Relaxed structures: Pm-3m LaSn3(100) on I4/mcm Zr2Si(001)

2 cells of LaSn3(100) on 1 of Zr2Si(001), with [01-1] along [100]; the film is strained by −2.1% and −2.1% in the plane and +2.5% along its normal. The learned potential PET-MAD placed the film on the substrate, for up to three pairs of terminations. DFT then relaxed up to 6 Å on each side of the interface, with the rest of the substrate held and the rest of the film rigid, and the same atoms of each slab alone.

The interface (6 La, 10 Si, 18 Sn and 20 Zr atoms), relaxed in r2SCAN+rVV10:
54
Lattice="6.6193 0 0 0 6.6193 0 0 0 40.32" pbc="T T F"
Si 0 0.002 7.211
Si 3.307 3.312 7.21
Zr 4.406 1.096 8.309
Zr 1.095 2.215 8.308
Zr 5.521 4.407 8.309
Zr 2.215 5.524 8.313
Si 6.618 0.002 9.657
Si 3.31 3.31 9.657
Zr 2.269 1.04 10.939
Zr 5.581 2.27 10.939
Zr 1.04 4.349 10.937
Zr 4.348 5.581 10.939
Si 0 0 12.278
Si 3.31 3.31 12.278
Zr 4.351 1.041 13.599
Zr 1.041 2.268 13.599
Zr 5.578 4.351 13.599
Zr 2.268 5.578 13.599
Si 6.617 0.004 14.921
Si 3.312 3.311 14.919
Zr 2.269 1.041 16.262
Zr 5.579 2.27 16.263
Zr 1.036 4.348 16.263
Zr 4.353 5.577 16.262
Si 3.318 3.313 17.523
Si 6.609 6.618 17.529
Zr 4.394 1.081 18.822
Zr 1.078 2.229 18.828
Zr 2.241 5.54 18.792
Zr 5.534 4.376 18.88
Sn 3.095 3.224 20.894
Sn 0.175 6.268 20.942
Sn 6.017 2.534 21.215
Sn 3.824 6.088 21.223
La 1.832 1.186 23.447
La 5.17 4.509 23.708
Sn 1.854 4.475 23.79
Sn 5.149 1.192 23.956
Sn 0.185 2.837 26.097
Sn 3.495 2.837 26.097
Sn 0.185 6.147 26.097
Sn 3.495 6.147 26.097
La 1.84 1.182 28.548
Sn 5.149 1.182 28.548
Sn 1.84 4.492 28.548
La 5.149 4.492 28.548
Sn 0.189 2.847 30.924
Sn 3.492 2.842 30.925
Sn 0.182 6.152 30.925
Sn 3.499 6.157 30.924
La 1.825 1.181 33.242
Sn 5.135 1.179 33.249
Sn 1.825 4.489 33.249
La 5.135 4.49 33.242

The slab of I4/mcm Zr2Si(001) alone (10 Si and 20 Zr atoms), relaxed in r2SCAN+rVV10:
30
Lattice="6.6193 0 0 0 6.6193 0 0 0 25.6" pbc="T T F"
Si 0 0.002 7.016
Si 3.307 3.312 7.015
Zr 4.406 1.096 8.114
Zr 1.095 2.215 8.113
Zr 5.521 4.407 8.114
Zr 2.215 5.524 8.118
Si 6.618 0.002 9.462
Si 3.31 3.31 9.462
Zr 2.269 1.04 10.744
Zr 5.581 2.27 10.744
Zr 1.04 4.349 10.742
Zr 4.348 5.581 10.744
Si 0 0 12.083
Si 3.31 3.31 12.083
Zr 4.351 1.041 13.404
Zr 1.041 2.268 13.404
Zr 5.578 4.351 13.404
Zr 2.268 5.578 13.404
Si 0 0 14.725
Si 3.309 3.309 14.725
Zr 2.257 1.052 16.081
Zr 5.567 2.257 16.081
Zr 1.052 4.362 16.081
Zr 4.362 5.566 16.081
Si 0 0 17.411
Si 3.309 3.309 17.411
Zr 4.364 1.054 18.611
Zr 1.054 2.256 18.611
Zr 5.565 4.362 18.611
Zr 2.258 5.566 18.61

The strained slab of Pm-3m LaSn3(100) alone (6 La and 18 Sn atoms), relaxed in r2SCAN+rVV10:
24
Lattice="6.6193 0 0 0 6.6193 0 0 0 25.6" pbc="T T F"
Sn 0.131 2.856 6.663
Sn 3.443 2.858 6.663
Sn 0.134 6.168 6.663
Sn 3.44 6.166 6.663
Sn 5.095 1.199 8.853
Sn 1.785 4.509 8.853
La 1.785 1.199 9.459
La 5.095 4.508 9.459
Sn 0.13 2.851 11.764
Sn 3.44 2.851 11.764
Sn 0.13 6.161 11.764
Sn 3.44 6.161 11.764
La 1.785 1.196 14.214
Sn 5.095 1.196 14.214
Sn 1.785 4.506 14.214
La 5.095 4.506 14.214
Sn 0.134 2.861 16.591
Sn 3.437 2.856 16.592
Sn 0.127 6.166 16.592
Sn 3.444 6.17 16.591
La 1.77 1.195 18.909
Sn 5.08 1.193 18.916
Sn 1.771 4.503 18.916
La 5.08 4.504 18.909

The interface (6 La, 10 Si, 18 Sn and 20 Zr atoms), relaxed in r2SCAN+rVV10:
54
Lattice="6.6193 0 0 0 6.6193 0 0 0 40.32" pbc="T T F"
Si 0 0.002 6.704
Si 3.307 3.312 6.702
Zr 4.406 1.096 7.801
Zr 1.095 2.215 7.8
Zr 5.521 4.407 7.801
Zr 2.215 5.524 7.805
Si 6.618 0.002 9.149
Si 3.31 3.31 9.15
Zr 2.269 1.04 10.432
Zr 5.581 2.27 10.431
Zr 1.04 4.349 10.429
Zr 4.348 5.581 10.431
Si 0 0 11.771
Si 3.31 3.31 11.771
Zr 4.351 1.041 13.092
Zr 1.041 2.268 13.092
Zr 5.578 4.351 13.092
Zr 2.268 5.578 13.092
Si 0.001 0 14.403
Si 3.308 3.309 14.404
Zr 2.27 1.039 15.747
Zr 5.58 2.271 15.746
Zr 1.039 4.349 15.747
Zr 4.348 5.58 15.746
Si 0.002 0.002 17.054
Si 3.306 3.311 17.054
Zr 4.433 1.129 18.305
Zr 1.137 2.178 18.329
Zr 5.495 4.438 18.305
Zr 2.172 5.488 18.328
Sn 3.26 0.082 20.773
Sn 0.04 3.388 20.774
La 6.589 0.065 21.444
La 3.331 3.376 21.444
Sn 1.764 1.607 23.74
Sn 1.537 4.917 23.741
Sn 5.07 1.831 23.759
Sn 4.85 5.141 23.759
Sn 3.305 0.069 26.178
La 6.614 0.069 26.178
La 3.305 3.379 26.178
Sn 6.614 3.379 26.178
Sn 1.65 1.724 28.629
Sn 4.96 1.724 28.629
Sn 1.65 5.034 28.629
Sn 4.96 5.034 28.629
La 6.612 0.074 30.936
La 3.302 3.384 30.936
Sn 3.305 0.077 31.582
Sn 6.615 3.387 31.582
Sn 1.657 1.738 33.717
Sn 4.961 1.735 33.717
Sn 1.651 5.044 33.717
Sn 4.967 5.048 33.717

The strained slab of Pm-3m LaSn3(100) alone (6 La and 18 Sn atoms), relaxed in r2SCAN+rVV10:
24
Lattice="6.6193 0 0 0 6.6193 0 0 0 25.6" pbc="T T F"
Sn 3.3 0.066 6.483
Sn 6.61 3.376 6.483
La 6.61 0.066 6.688
La 3.3 3.376 6.688
Sn 1.647 1.723 8.962
Sn 4.959 1.724 8.962
Sn 1.649 5.034 8.962
Sn 4.956 5.033 8.962
Sn 3.303 0.067 11.384
La 6.613 0.067 11.384
La 3.303 3.377 11.384
Sn 6.613 3.377 11.384
Sn 1.649 1.722 13.835
Sn 4.958 1.722 13.835
Sn 1.649 5.032 13.835
Sn 4.958 5.032 13.835
La 6.61 0.072 16.141
La 3.301 3.382 16.141
Sn 3.304 0.075 16.788
Sn 6.613 3.385 16.788
Sn 1.656 1.736 18.923
Sn 4.96 1.733 18.923
Sn 1.65 5.042 18.923
Sn 4.966 5.045 18.923

The interface (6 La, 10 Si, 18 Sn and 20 Zr atoms), relaxed in r2SCAN+rVV10:
54
Lattice="6.6193 0 0 0 6.6193 0 0 0 40.32" pbc="T T F"
Si 0 0.004 6.975
Zr 4.394 1.067 8.142
Zr 1.058 2.231 8.145
Zr 5.552 4.393 8.14
Zr 2.228 5.558 8.144
Si 6.618 0.002 9.426
Si 3.31 3.311 9.382
Zr 2.264 1.048 10.696
Zr 5.574 2.265 10.697
Zr 1.048 4.356 10.693
Zr 4.354 5.575 10.696
Si 3.311 3.31 12.018
Si 0 -0.001 12.062
Zr 4.351 1.041 13.357
Zr 1.041 2.268 13.357
Zr 5.578 4.351 13.357
Zr 2.268 5.578 13.357
Si 0.001 0 14.662
Si 3.308 3.308 14.685
Zr 2.262 1.035 16.003
Zr 5.585 2.26 16.003
Zr 1.038 4.358 16.008
Zr 4.358 5.58 16.002
Si 0.008 0.002 17.326
Si 3.312 3.308 17.299
Zr 4.357 1.053 18.574
Zr 1.087 2.267 18.612
Zr 5.524 4.376 18.615
Zr 2.257 5.52 18.626
Si 0.011 6.614 19.832
Sn 2.478 1.257 20.999
Sn 5.489 2.263 20.987
Sn 1.101 4.294 21.135
Sn 4.178 5.376 21.115
Sn 5.828 0.136 23.804
La 5.829 3.446 23.943
La 2.507 6.488 23.937
Sn 2.536 3.186 24.017
Sn 0.873 1.652 26.292
Sn 4.183 1.652 26.292
Sn 0.873 4.962 26.292
Sn 4.183 4.962 26.292
Sn 2.528 3.307 28.743
La 5.838 3.307 28.743
La 2.528 6.617 28.743
Sn 5.838 6.617 28.743
Sn 0.878 1.662 31.119
Sn 4.18 1.657 31.12
Sn 0.871 4.967 31.12
Sn 4.187 4.972 31.119
Sn 2.514 3.304 33.444
La 5.823 3.306 33.437
La 2.514 6.615 33.437
Sn 5.823 6.614 33.444

The slab of I4/mcm Zr2Si(001) alone (10 Si and 20 Zr atoms), relaxed in r2SCAN+rVV10:
30
Lattice="6.6193 0 0 0 6.6193 0 0 0 25.92" pbc="T T F"
Si 0 0.004 6.575
Zr 4.394 1.067 7.742
Zr 1.058 2.231 7.745
Zr 5.552 4.393 7.74
Zr 2.228 5.558 7.744
Si 6.618 0.002 9.027
Si 3.31 3.311 8.982
Zr 2.264 1.048 10.297
Zr 5.574 2.265 10.297
Zr 1.048 4.356 10.293
Zr 4.354 5.575 10.296
Si 3.311 3.31 11.618
Si 0 -0.001 11.662
Zr 4.351 1.041 12.958
Zr 1.041 2.268 12.958
Zr 5.578 4.351 12.958
Zr 2.268 5.578 12.958
Si 0 0 14.265
Si 3.31 3.309 14.283
Zr 2.26 1.046 15.633
Zr 5.573 2.26 15.633
Zr 1.046 4.359 15.633
Zr 4.359 5.573 15.633
Si 0 0 16.928
Si 3.309 3.309 16.956
Zr 4.38 1.072 18.185
Zr 1.072 2.239 18.186
Zr 5.547 4.38 18.185
Zr 2.239 5.547 18.186
Si 0 0 19.365
